Relaxed structures: P63/mmc La(0001) on P21/c MoO2(100)

9 cells of La(0001) on 4 of MoO2(100), with [2-1-10] along [021]; the film is strained by +0.2% and −0.1% in the plane and +0.1% along its normal. The learned potential PET-MAD placed the film on the substrate, for up to three pairs of terminations. DFT then relaxed up to 6 Å on each side of the interface, with the rest of the substrate held and the rest of the film rigid, and the same atoms of each slab alone.

The interface (La36Mo48O96), relaxed in r2SCAN+rVV10:
180
Lattice="9.7303 5.6361 0 -9.7303 5.6361 0 0 0 38.4" pbc="T T F"
O -3.755 2.232 7.364
O 1.11 2.232 7.364
O -8.404 5.053 7.365
O -3.539 5.053 7.365
O 1.326 5.053 7.365
O 6.191 5.053 7.365
O -3.755 7.868 7.364
O 1.11 7.868 7.364
Mo 0.163 0.651 8.11
Mo -2.59 3.469 8.109
Mo 2.275 3.469 8.109
Mo -4.702 6.287 8.11
Mo 0.163 6.287 8.11
Mo 5.028 6.287 8.11
Mo -2.59 9.105 8.109
Mo 2.275 9.105 8.109
O -1.341 1.947 8.575
O -5.956 4.765 8.573
O -1.091 4.765 8.573
O 3.774 4.765 8.573
O -6.206 7.583 8.575
O -1.341 7.583 8.575
O 3.524 7.583 8.575
O -1.091 10.401 8.573
O 1.075 1.069 9.725
O -3.507 3.888 9.722
O 1.359 3.888 9.722
O 6.224 3.888 9.722
O -3.79 6.705 9.725
O 1.075 6.705 9.725
O 5.94 6.705 9.725
O 1.359 9.524 9.722
Mo -2.357 2.322 10.284
Mo 2.508 2.322 10.284
Mo -4.939 5.139 10.281
Mo -0.074 5.139 10.281
Mo 4.791 5.139 10.281
Mo -2.357 7.958 10.284
Mo 2.508 7.958 10.284
Mo -0.074 10.776 10.281
O -5.836 3.472 11.04
O -0.971 3.472 11.04
O 3.895 3.472 11.04
O -6.324 6.293 11.041
O -1.459 6.293 11.041
O 3.407 6.293 11.041
O 8.272 6.293 11.041
O -0.971 9.108 11.04
O -3.39 2.28 12.072
O 1.475 2.28 12.072
O -8.771 5.097 12.072
O -3.906 5.097 12.072
O 0.959 5.097 12.072
O 5.824 5.097 12.072
O -3.39 7.916 12.072
O 1.475 7.916 12.072
Mo -4.827 3.414 12.865
Mo 0.038 3.414 12.865
Mo 4.903 3.414 12.865
Mo -7.336 6.232 12.865
Mo -2.471 6.232 12.865
Mo 2.395 6.232 12.865
Mo 7.26 6.232 12.865
Mo 0.038 9.05 12.865
O -1.066 1.85 13.43
O -6.232 4.668 13.43
O -1.367 4.668 13.43
O 3.498 4.668 13.43
O -5.931 7.486 13.43
O -1.066 7.486 13.43
O 3.8 7.486 13.43
O -1.367 10.304 13.43
O 1.367 1.037 14.502
O -3.8 3.855 14.502
O 1.065 3.855 14.502
O 5.931 3.855 14.502
O -3.498 6.673 14.502
O 1.367 6.673 14.502
O 6.232 6.673 14.502
O 1.065 9.491 14.502
Mo -0.038 2.291 15.067
Mo -7.26 5.109 15.067
Mo -2.395 5.109 15.067
Mo 2.471 5.109 15.067
Mo 7.336 5.109 15.067
Mo -4.903 7.927 15.067
Mo -0.038 7.927 15.067
Mo 4.827 7.927 15.067
O -0.969 0.606 15.836
O 3.394 3.421 15.837
O -5.819 6.237 15.839
O -0.955 6.232 15.832
O 3.912 6.236 15.834
O 3.393 9.057 15.811
O -1.479 3.414 15.855
O -1.477 9.059 15.853
O 0.969 2.239 16.875
O -3.913 2.268 16.907
O -8.267 5.067 16.859
O -3.382 5.067 16.902
O 1.483 5.077 16.893
O 6.335 5.088 16.909
O -3.904 7.902 16.892
O 0.977 7.89 16.873
Mo 0.028 0.57 17.624
Mo 2.396 3.398 17.623
Mo -4.823 6.221 17.63
Mo 0.03 6.251 17.619
Mo 2.415 9.036 17.606
Mo -2.452 3.395 17.679
Mo 4.897 6.22 17.651
Mo -2.487 9.065 17.655
O -1.335 1.834 18.232
O -5.936 4.649 18.172
O 3.806 4.633 18.245
O -1.103 4.667 18.193
O 3.48 7.441 18.185
O -6.176 7.493 18.198
O -1.35 7.487 18.172
O -1.076 10.288 18.215
O 1.373 9.467 19.233
O 1.101 0.961 19.259
O 1.351 3.807 19.308
O 5.922 6.674 19.319
O -3.467 3.842 19.442
O -3.851 6.694 19.381
O 1.083 6.671 19.377
O 6.223 3.899 19.456
Mo 2.426 2.218 19.759
Mo -4.906 5.093 19.809
Mo 0 5.099 19.773
Mo -2.411 7.915 19.806
Mo 2.492 7.962 19.81
Mo -0.003 10.698 19.818
Mo -2.395 2.222 19.873
Mo 4.747 5.171 19.875
O -1.414 6.317 20.542
O 8.341 6.24 20.65
O -6.307 6.316 20.625
O -0.916 9.031 20.611
O -6.07 3.648 20.663
O -0.889 3.458 20.809
O 3.606 3.603 20.892
O 3.652 6.497 20.884
La 7.252 4.489 22.004
La -2.373 4.896 22.048
La 0.246 7.422 21.957
La -4.818 7.564 22.013
La 1.374 3.845 22.088
La 4.906 8.171 22.236
La -7.397 5.075 22.263
La -0.927 1.704 22.726
La 4.036 5.198 23.056
La 2.209 1.651 25.17
La -1.383 7.231 25.327
La -0.955 10.693 25.332
La -4.596 5.088 25.424
La 2.26 8.837 25.358
La 1.879 5.347 25.459
La 5.692 7.008 25.475
La 5.273 3.361 25.578
La -1.256 3.568 25.551
La 0.284 1.081 28.473
La -2.959 2.96 28.473
La 3.528 2.96 28.473
La -6.203 4.839 28.473
La 0.284 4.839 28.473
La 6.771 4.839 28.473
La -2.959 6.717 28.473
La 3.528 6.717 28.473
La 0.284 8.596 28.473
La -0.805 2.958 31.236
La -4.048 4.836 31.236
La 2.439 4.836 31.236
La -7.292 6.715 31.236
La -0.805 6.715 31.236
La 5.682 6.715 31.236
La -4.048 8.594 31.236
La 2.439 8.594 31.236
La -0.805 10.472 31.236

The strained slab of P63/mmc La(0001) alone (La36), relaxed in r2SCAN+rVV10:
36
Lattice="9.7303 5.6361 0 -9.7303 5.6361 0 0 0 22.4" pbc="T T F"
La -1.942 1.351 6.923
La -5.168 3.247 6.917
La 1.317 3.246 6.917
La -8.43 5.145 6.925
La -1.944 5.142 6.922
La 4.546 5.142 6.925
La -5.187 6.985 6.929
La 1.302 6.986 6.925
La -1.927 8.886 6.919
La 2.245 1.379 9.715
La -0.998 3.248 9.723
La 5.489 3.25 9.726
La -4.24 5.121 9.713
La 2.246 5.121 9.711
La 8.732 5.122 9.712
La -0.998 7.014 9.711
La 5.487 7.014 9.712
La 2.245 8.885 9.72
La 0.116 1.367 12.778
La -3.128 3.246 12.778
La 3.359 3.246 12.778
La -6.371 5.125 12.778
La 0.116 5.125 12.778
La 6.603 5.125 12.778
La -3.128 7.003 12.778
La 3.359 7.003 12.778
La 0.116 8.882 12.778
La 2.27 1.365 15.542
La -0.973 3.244 15.542
La 5.514 3.244 15.542
La -4.216 5.122 15.542
La 2.271 5.122 15.542
La 8.757 5.122 15.542
La -0.973 7.001 15.542
La 5.514 7.001 15.542
La 2.271 8.88 15.542
